Relaxed structures: amorphous C54Si22N18O6 at 2.639 g/cm³

A learned potential made each cell by melting and quenching, and DFT then relaxed it at 0 K.

A cell of the glass, at a fixed density (54 C, 18 N, 6 O and 22 Si atoms), relaxed in r2SCAN+rVV10:
100
Lattice="10.0529 0 0 0 10.0529 0 0 0 10.0529" pbc="T T T"
N 9.021 0.499 0.208
C 2.198 2.905 0.155
N 1.819 0.298 0.322
N 3.337 5.883 0.257
Si 7.076 7.875 0.317
N 6.477 9.519 0.373
Si 4.797 9.611 0.523
N 4.465 1.216 0.567
C 0.264 4.204 0.717
Si 2.87 1.445 0.991
C 0.988 3.075 1.058
Si 0.346 0.414 1.162
Si 7.551 0.647 1.164
N 7.008 2.217 1.23
Si 5.426 2.282 1.547
Si 0.631 7.495 1.487
N 4.484 3.814 1.551
C 9.598 4.825 1.818
C 9.347 6.227 1.849
Si 3.375 6.325 1.975
C 0.527 2.106 2.113
C 7.182 7.523 2.103
N 4.362 8.997 2.136
N 0.439 9.077 2.161
C 4.638 7.604 2.345
C 4.365 4.766 2.5
C 8.151 6.583 2.521
N 1.884 6.88 2.615
C 5.909 7.139 2.653
C 9.125 3.952 2.857
C 7.831 0.03 3.019
C 9.465 2.577 2.967
Si 2.136 1.865 3.186
C 4.864 1.593 3.269
C 7.515 5.671 3.396
C 6.123 5.928 3.416
C 5.265 4.854 3.634
Si 4.883 9.836 3.557
C 8.054 4.426 3.671
Si 0.57 9.522 3.794
C 6.728 9.637 3.771
C 8.845 1.772 3.964
C 5.2 2.541 4.036
O 2.354 3.274 3.998
C 8.984 0.273 4.056
N 1.882 0.549 4.302
C 5.834 3.719 4.268
Si 1.54 6.9 4.346
C 7.249 3.549 4.392
O 0.883 5.449 4.636
C 7.814 2.304 4.809
N 0.459 8.149 4.797
C 7.066 9.255 5.057
Si 1.606 4.116 5.188
C 4.073 0.033 5.285
O 2.916 6.946 5.264
C 8.56 9.64 5.412
C 2.786 0.546 5.467
O 0.381 3.251 5.729
C 7.401 1.658 5.961
C 9.788 8.75 6.005
C 6.168 9.219 6.162
C 5.05 0.113 6.295
O 2.704 4.588 6.297
C 8.249 0.612 6.558
C 2.226 1.002 6.74
Si 2.921 6.172 6.734
C 6.357 2.122 6.861
N 9.479 1.152 7.076
C 5.156 1.419 7.111
Si 9.611 2.85 7.07
C 9.343 7.996 7.244
Si 0.726 10.028 7.168
C 7.877 7.585 7.276
C 6.972 8.784 7.273
C 6.691 3.374 7.437
C 8.036 3.837 7.367
C 7.527 6.263 7.361
O 1.669 6.7 7.611
C 8.438 5.157 7.718
N 4.307 6.441 7.687
C 7.642 9.894 7.729
C 2.739 1.821 7.803
C 4.143 2.169 7.871
Si 5.919 5.907 8.135
C 5.714 4.057 8.208
C 0.633 3.242 8.479
C 4.513 3.429 8.532
Si 0.236 7.026 8.534
C 9.525 5.362 8.624
C 1.805 2.58 8.764
Si 8.822 9.382 8.992
C 0.148 4.329 9.328
Si 4.183 7.052 9.312
Si 2.04 9.059 9.3
N 3.753 8.702 9.493
N 5.883 6.874 9.593
N 8.586 7.871 9.677
N 1.125 7.717 9.89
Si 3.551 4.167 10.045

A cell of the glass, at a fixed density (54 C, 18 N, 6 O and 22 Si atoms), relaxed in r2SCAN+rVV10:
100
Lattice="10.0529 0 0 0 10.0529 0 0 0 10.0529" pbc="T T T"
Si 0.914 0.716 0.008
C 7.61 2.101 0.02
C 3.483 3.929 0.168
Si 1.473 7.616 0.166
C 5.285 9.175 0.221
C 7.792 5.166 0.262
C 2.621 1.423 0.387
C 7.876 9.125 0.474
O 4.864 6.207 0.638
C 7.835 6.641 0.551
N 0.64 4.367 0.691
C 3.966 8.761 0.724
C 0.527 9.095 0.89
C 6.481 9.709 0.987
N 0.051 1.648 1.169
Si 2.235 4.857 1.221
C 7.505 2.774 1.281
C 7.465 4.254 1.332
N 2.306 6.582 1.331
C 9.054 9.12 1.423
Si 3.338 0.303 1.673
Si 3.957 7.066 1.703
Si 0.582 3.086 1.858
C 8.038 6.922 1.946
Si 9.111 0.8 2.255
C 8.855 7.979 2.359
C 6.812 4.857 2.518
C 7.562 1.828 2.573
Si 1.383 9.311 2.635
Si 6.217 0.533 2.68
N 4.551 1.069 2.664
C 2.042 4.032 2.853
C 7.348 6.156 2.905
N 5.884 4.181 3.12
N 4.445 6.691 3.373
N 0.163 0.378 3.467
C 9.82 3.447 3.463
N 3.333 3.78 3.51
C 0.823 4.37 3.71
C 9.402 7.806 3.682
Si 3.845 2.154 3.82
Si 4.59 4.981 3.926
C 7.801 2.145 4.084
C 0.821 7.994 4.084
C 7.259 6.789 4.164
C 8.741 3.228 4.337
C 6.563 0.067 4.521
O 2.619 1.296 4.485
C 0.517 5.435 4.532
C 8.525 7.311 4.627
Si 5.559 7.2 4.721
C 0.279 0.187 4.797
C 1.234 6.708 4.826
C 7.325 1.252 5.078
O 4.765 2.424 5.143
C 0.896 9.049 5.112
C 9.405 5.269 5.302
C 5.906 9.13 5.3
C 8.659 4.098 5.444
N 5.222 5.635 5.567
N 0.307 1.159 5.817
C 8.84 6.481 5.867
Si 2.05 0.906 5.981
C 1.844 6.762 6.059
C 1.885 9.135 6.119
O 3.028 4.261 6.155
Si 3.939 2.948 6.443
C 2.403 7.977 6.611
C 7.591 1.355 6.66
C 7.913 3.97 6.727
C 5.844 9.38 6.711
Si 5.916 4.822 6.959
N 2.805 1.904 7.119
Si 2.273 5.316 7.145
C 8.436 6.382 7.216
C 6.711 0.374 7.341
Si 9.546 0.628 7.292
C 7.755 2.668 7.445
O 5.152 3.421 7.368
C 8.209 5.045 7.68
C 5.062 8.761 7.727
N 9.383 9.134 7.767
N 1.149 4.245 7.967
Si 3.522 7.822 8.046
Si 1.73 2.619 8.297
N 3.336 6.092 8.267
O 5.781 5.474 8.45
Si 9.047 7.686 8.398
N 0.497 1.412 8.508
C 6.587 0.206 8.689
C 7.84 2.935 8.862
C 5.541 9.335 8.935
C 8.241 4.467 9.042
Si 0.173 4.955 9.222
N 0.349 6.722 9.177
Si 4.402 5.294 9.386
N 2.984 8.432 9.635
N 7.881 7.781 9.778
C 7.292 0.522 9.94
C 2.834 2.66 9.865

A cell of the glass, at a fixed density (54 C, 18 N, 6 O and 22 Si atoms), relaxed in r2SCAN+rVV10:
100
Lattice="10.0529 0 0 0 10.0529 0 0 0 10.0529" pbc="T T T"
Si 7.492 5.274 0.208
C 5.281 1.343 0.284
N 5.724 5.564 0.376
C 1.392 0.613 0.474
C 3.975 1.819 0.474
N 2.443 9.589 0.457
Si 9.217 2.663 0.746
N 2.967 5.185 0.781
C 1.171 2.998 0.923
Si 0.044 7.087 0.928
Si 7.54 0.043 0.952
Si 10.013 9.728 1.122
N 8.255 4.063 1.206
N 8.267 6.62 1.277
Si 4.505 5.11 1.518
C 3.193 9.828 1.512
C 5.858 0.561 1.576
C 8.827 1.111 1.727
C 3.257 1.314 1.715
C 1.715 1.678 1.666
Si 1.72 4.561 1.869
N 0.422 5.656 1.954
N 0.434 8.394 2.096
C 5.32 9.209 2.139
Si 8.879 5.246 2.271
Si 7.963 8.206 2.257
C 3.96 8.904 2.28
C 6.207 8.266 2.679
C 5.475 1.389 2.873
C 4.099 1.593 2.895
C 8.676 1.497 3.162
C 1.131 1.742 3.176
C 3.511 7.895 3.219
N 2.415 4.463 3.367
C 0.876 8.131 3.376
C 5.851 7.23 3.547
C 9.873 1.892 3.748
O 8.131 5.17 3.699
C 2.205 7.79 3.737
Si 3.968 4.547 3.795
C 4.51 7.067 3.882
C 3.449 1.93 4.041
C 6.189 1.737 4.09
C 7.597 1.772 4.143
C 2.058 2.009 4.16
C 8.565 7.923 4.163
C 10.012 7.661 4.335
Si 7.422 6.494 4.399
C 4.238 6.052 4.989
C 2.051 7.117 4.96
C 9.59 2.406 5.091
N 8.054 8.969 5.051
C 4.079 2.403 5.217
C 5.475 2.18 5.346
C 8.176 2.333 5.331
C 0.731 7.022 5.368
C 1.804 2.574 5.469
C 2.918 6.237 5.632
C 0.502 2.833 5.962
N 7.07 6.045 6.012
C 3.01 2.867 6.081
C 0.774 5.913 6.311
Si 5.443 6.36 6.348
O 5.151 7.968 6.535
C 6.093 2.43 6.632
C 7.507 2.642 6.561
C 2.161 5.589 6.604
Si 8.271 9.059 6.668
C 9.87 5.058 6.752
C 0.249 3.628 7.247
Si 8.331 5.982 7.205
C 3.009 3.403 7.434
N 8.819 7.601 7.509
O 6.821 9.724 7.458
N 9.055 0.27 7.597
C 2.482 4.79 7.801
O 5.15 5.672 7.794
Si 5.478 8.883 7.81
Si 0.635 0.397 7.968
C 5.313 2.322 8.006
Si 8.552 3.389 7.989
N 1.404 8.893 8.011
C 1.569 3.595 8.112
C 3.981 2.749 8.308
O 4.1 9.612 8.271
N 7.951 5.002 8.605
Si 0.091 7.869 8.586
Si 7.713 0.835 8.801
Si 2.859 8.778 8.95
O 6.012 7.894 9.019
C 5.953 1.592 9.076
Si 5.079 6.568 9.157
N 3.483 7.21 9.227
C 1.194 1.398 9.277
N 8.535 2.329 9.281
Si 2.399 5.872 9.332
C 3.315 2.498 9.518
C 1.772 2.765 9.469
N 0.813 6.529 9.469
N 9.564 8.577 9.994

A cell of the glass, at a fixed density (54 C, 18 N, 6 O and 22 Si atoms), relaxed in r2SCAN+rVV10:
100
Lattice="10.0529 0 0 0 10.0529 0 0 0 10.0529" pbc="T T T"
Si 6.468 8.7 0.079
C 2.119 7.801 0.436
N 8.019 7.887 0.469
C 2.717 0.033 0.572
N 7.901 2.859 0.723
Si 7.817 1.145 0.913
Si 9.38 3.713 0.949
C 3.905 6.199 0.887
C 2.45 6.447 0.972
Si 2.332 1.853 1.123
Si 7.638 6.2 1.121
N 9.419 0.293 1.162
Si 9.205 8.67 1.33
C 2.242 8.877 1.317
N 9.069 5.315 1.442
N 5.548 8.757 1.628
N 0.552 2.71 1.919
C 1.723 5.725 1.907
Si 4.348 9.907 1.949
C 4.303 6.085 2.189
C 5.016 1.505 2.34
Si 0.039 6.17 2.51
N 0.038 7.9 2.501
Si 0.003 1.099 2.638
N 7.053 6.58 2.615
Si 5.608 7.319 2.616
C 7.428 1.177 2.712
C 4.13 2.475 2.811
C 2.373 4.866 2.827
C 2.783 1.959 3.028
C 6.188 1.624 3.104
Si 1.749 8.711 3.135
Si 1.6 3.289 3.308
C 3.612 5.394 3.287
C 8.534 1.357 3.503
C 4.835 3.356 3.715
C 3.589 9.61 3.678
C 1.156 0.294 3.959
C 6.033 2.708 4.027
O 9.8 5.495 3.973
C 2.7 0.746 4.14
C 4.666 4.67 4.099
C 4.719 7.526 4.347
O 1.853 7.554 4.272
C 4.695 8.952 4.472
C 8.358 1.274 4.923
N 1.012 3.226 4.909
C 5.697 5.298 4.878
Si 3.012 6.598 4.884
C 5.714 6.725 5.034
C 6.844 3.133 5.07
C 5.801 9.542 5.176
C 0.374 10.041 5.246
Si 0.393 4.812 5.278
C 9.028 0.121 5.441
C 6.785 4.492 5.441
O 1.835 5.507 5.587
C 2.949 1.07 5.693
C 7.5 1.962 5.73
C 6.735 7.354 5.736
C 6.933 8.755 5.675
C 5.576 0.647 5.961
C 7.795 5.171 6.194
C 8.229 9.256 6.209
C 4.314 1.067 6.348
Si 1.985 2.671 6.255
C 7.661 6.53 6.39
C 1.05 9.609 6.442
O 3.596 6.649 6.461
C 2.328 0.069 6.708
C 6.651 1.229 6.747
C 9.19 4.801 6.695
C 9.071 8.395 7.008
C 8.74 7.054 7.112
N 3.232 3.626 7.179
C 0.363 8.695 7.305
Si 3.245 5.376 7.414
C 9.657 6.054 7.429
N 0.847 2.685 7.536
C 4.156 1.064 7.852
Si 9.347 3.411 7.906
C 2.967 0.183 7.97
C 0.81 6.382 8.064
C 1.123 7.776 8.146
O 7.774 3.192 8.242
O 4.528 5.316 8.425
N 1.801 5.434 8.379
Si 5.991 1.231 8.502
Si 3.952 2.793 8.583
Si 1.506 3.737 8.835
N 5.622 7.832 9.03
C 2.007 8.327 9.149
N 5.523 2.776 9.216
C 2.552 9.642 9.185
N 10.009 3.798 9.464
Si 5.22 6.309 9.513
Si 6.903 3.685 9.596
N 6.834 0.343 9.77
N 2.693 2.921 9.827
N 6.655 5.333 10.006

A cell of the glass, at a fixed density (54 C, 18 N, 6 O and 22 Si atoms), relaxed in r2SCAN+rVV10:
100
Lattice="10.0529 0 0 0 10.0529 0 0 0 10.0529" pbc="T T T"
N 8.348 3.044 0.035
C 2.001 5.018 0.061
C 2.626 9.707 0.068
N 6.989 0.384 0.193
N 0.999 4.011 0.35
C 2.751 7.341 0.351
C 1.853 6.315 0.563
Si 5.492 1.032 0.72
N 7.805 7.644 0.682
C 0.839 1.257 0.769
C 9.593 0.733 0.879
Si 8.442 6.121 1.177
C 2.612 8.634 1.165
Si 7.493 9.171 1.338
N 5.894 2.631 1.396
Si 7.486 3.42 1.5
N 7.131 5.102 1.539
Si 1.456 2.788 1.552
N 3.177 2.512 1.843
C 8.856 0.193 1.902
Si 4.537 3.467 1.91
C 3.964 8.709 2.047
Si 1.072 6.801 2.108
C 1.463 8.515 2.13
C 4.647 10.028 2.243
N 9.658 5.914 2.383
C 4.504 7.581 2.744
N 4.728 4.857 2.762
Si 3.344 1.14 2.994
Si 6.352 5.549 3.009
N 8.248 3.24 3.091
C 5.9 7.492 3.102
C 6.721 8.827 3.121
N 1.014 3.223 3.205
C 9.009 0.09 3.308
N 1.953 5.831 3.297
Si 3.622 6.043 3.431
C 5.701 9.933 3.359
Si 0.544 4.853 3.458
Si 0.8 9.417 3.504
N 1.811 0.752 3.666
C 8.105 9.029 3.831
Si 8.651 1.783 4.115
C 7.587 4.194 4.064
C 5.489 0.684 4.457
C 4.295 1.49 4.519
Si 1.344 2.136 4.602
C 8.788 8.205 4.743
C 8.471 5.135 4.901
C 0.16 8.327 4.877
N 9.824 5.044 5.009
O 4.078 5.863 5
C 7.166 1.969 5.114
C 6.945 3.329 5.12
N 9.851 2.072 5.348
C 6.277 0.948 5.748
C 7.732 6.053 5.704
C 7.904 7.464 5.68
C 3.909 1.827 5.812
C 2.517 2.128 6.124
C 6.297 4.031 6.164
C 6.619 5.438 6.397
Si 3.319 5.991 6.413
O 2.638 7.473 6.403
Si 1.047 7.929 6.419
O 2.069 4.924 6.469
C 7.085 8.288 6.508
C 6.639 9.649 6.534
C 5.214 1.763 6.71
Si 0.45 5.133 6.652
C 5.473 3.273 6.967
Si 9.967 2.259 7.072
O 0.288 6.657 7.191
C 1.729 1.998 7.294
O 1.082 9.272 7.318
C 5.981 6.172 7.362
N 9.77 3.928 7.666
C 5.887 9.787 7.727
C 4.737 5.534 7.824
C 6.558 7.523 7.761
C 5.226 0.914 7.935
C 4.729 4.018 7.887
N 9.164 1.147 8.129
C 5.656 8.541 8.392
Si 0.162 9.816 8.536
C 2.188 1.654 8.621
O 9.188 8.566 8.74
C 3.766 3.562 8.773
C 3.424 2.149 8.976
C 3.933 5.936 8.97
Si 8.205 7.32 9.061
C 4.417 1.034 9.16
C 4.532 8.458 9.184
Si 9.54 4.186 9.395
C 3.161 4.77 9.367
C 3.802 9.704 9.433
C 3.807 7.221 9.507
C 1.543 0.611 9.638
N 8.928 5.784 9.584
Si 8.388 1.335 9.674

A cell of the glass, at a fixed density (54 C, 18 N, 6 O and 22 Si atoms), relaxed in r2SCAN+rVV10:
100
Lattice="10.0529 0 0 0 10.0529 0 0 0 10.0529" pbc="T T T"
N 7.848 0.386 0.134
Si 0.801 3.044 0.118
C 3.11 9.317 0.085
C 4.323 4.846 0.193
Si 7.621 2.12 0.252
C 9.157 2.934 0.761
C 4.478 2.537 0.857
C 4.02 1.261 0.999
O 6.877 5.533 1.004
Si 8.365 6.241 1.015
C 3.814 7.452 1.151
O 8.133 7.82 1.204
C 3.497 8.815 1.303
Si 8.736 9.386 1.345
Si 1.195 5.048 1.487
N 1.681 3.357 1.611
C 4.507 5.247 1.658
C 6.737 2.728 1.784
C 5.443 3.059 1.787
C 8.843 3.756 1.812
O 0.133 0 1.912
C 4.544 6.602 2.026
C 9.494 5.061 2.107
Si 3.704 0.18 2.447
N 1.959 6.126 2.442
C 7.63 3.584 2.522
C 4.929 4.156 2.648
O 7.955 9.513 2.891
N 2.307 1.06 3.134
Si 2.285 2.765 3.05
O 9.84 7.753 3.129
C 5.08 7.039 3.338
Si 1.017 10.036 3.298
C 4.006 3.216 3.376
C 7.265 4.53 3.47
Si 1.327 7.231 3.458
O 2.008 8.715 3.512
C 9.445 5.27 3.589
C 5.854 4.594 3.788
C 4.762 9.678 3.777
C 5.08 8.331 4.029
Si 8.871 8.76 4.006
C 8.206 5.346 4.186
C 5.462 5.974 4.171
C 4.549 2.771 4.521
N 1.716 3.589 4.47
N 9.953 10.031 4.649
Si 0.711 4.978 4.835
C 4.504 0.321 5.012
C 5.6 3.654 5.105
N 1.263 6.607 5.088
C 4.188 1.659 5.356
C 5.152 5.945 5.525
C 8.03 6.144 5.487
C 8.455 7.67 5.462
C 5.226 8.273 5.54
N 7.19 0.364 5.845
C 6.946 1.553 5.803
C 6.771 2.884 5.849
C 4.95 4.672 6.035
C 4.579 9.441 6.028
Si 1.734 3.13 6.143
C 4.809 7.084 6.191
Si 0.221 0.289 6.33
Si 0.327 7.427 6.262
Si 7.148 8.734 6.315
N 0.415 4.217 6.38
N 1.118 1.68 6.698
C 3.887 1.911 6.691
C 7.656 5.659 6.719
N 0.902 8.914 6.922
C 4.125 4.545 7.142
Si 7.671 3.814 7.264
C 3.957 9.536 7.265
C 3.46 3.226 7.353
C 4.075 7.053 7.359
C 9.569 3.889 7.514
C 3.619 0.841 7.58
N 9.104 0.759 7.654
N 0.586 6.682 7.788
C 3.807 5.739 7.918
C 3.669 8.308 7.926
N 7.411 8.441 8.007
Si 0.098 2.118 8.058
Si 7.447 6.663 8.294
Si 10.029 5.34 8.638
Si 0.918 8.23 8.551
C 3.3 1.39 8.82
C 3.421 2.811 8.797
Si 8.53 9.639 8.807
N 7.026 3.427 8.952
C 2.87 8.231 9.155
C 3.694 5.83 9.353
N 8.667 6.06 9.385
Si 6.35 4.961 9.603
N 9.844 8.892 9.591
N 1.064 4.772 9.805
C 3.994 3.42 9.928
C 3.375 7.043 9.917
C 3.323 0.66 9.992
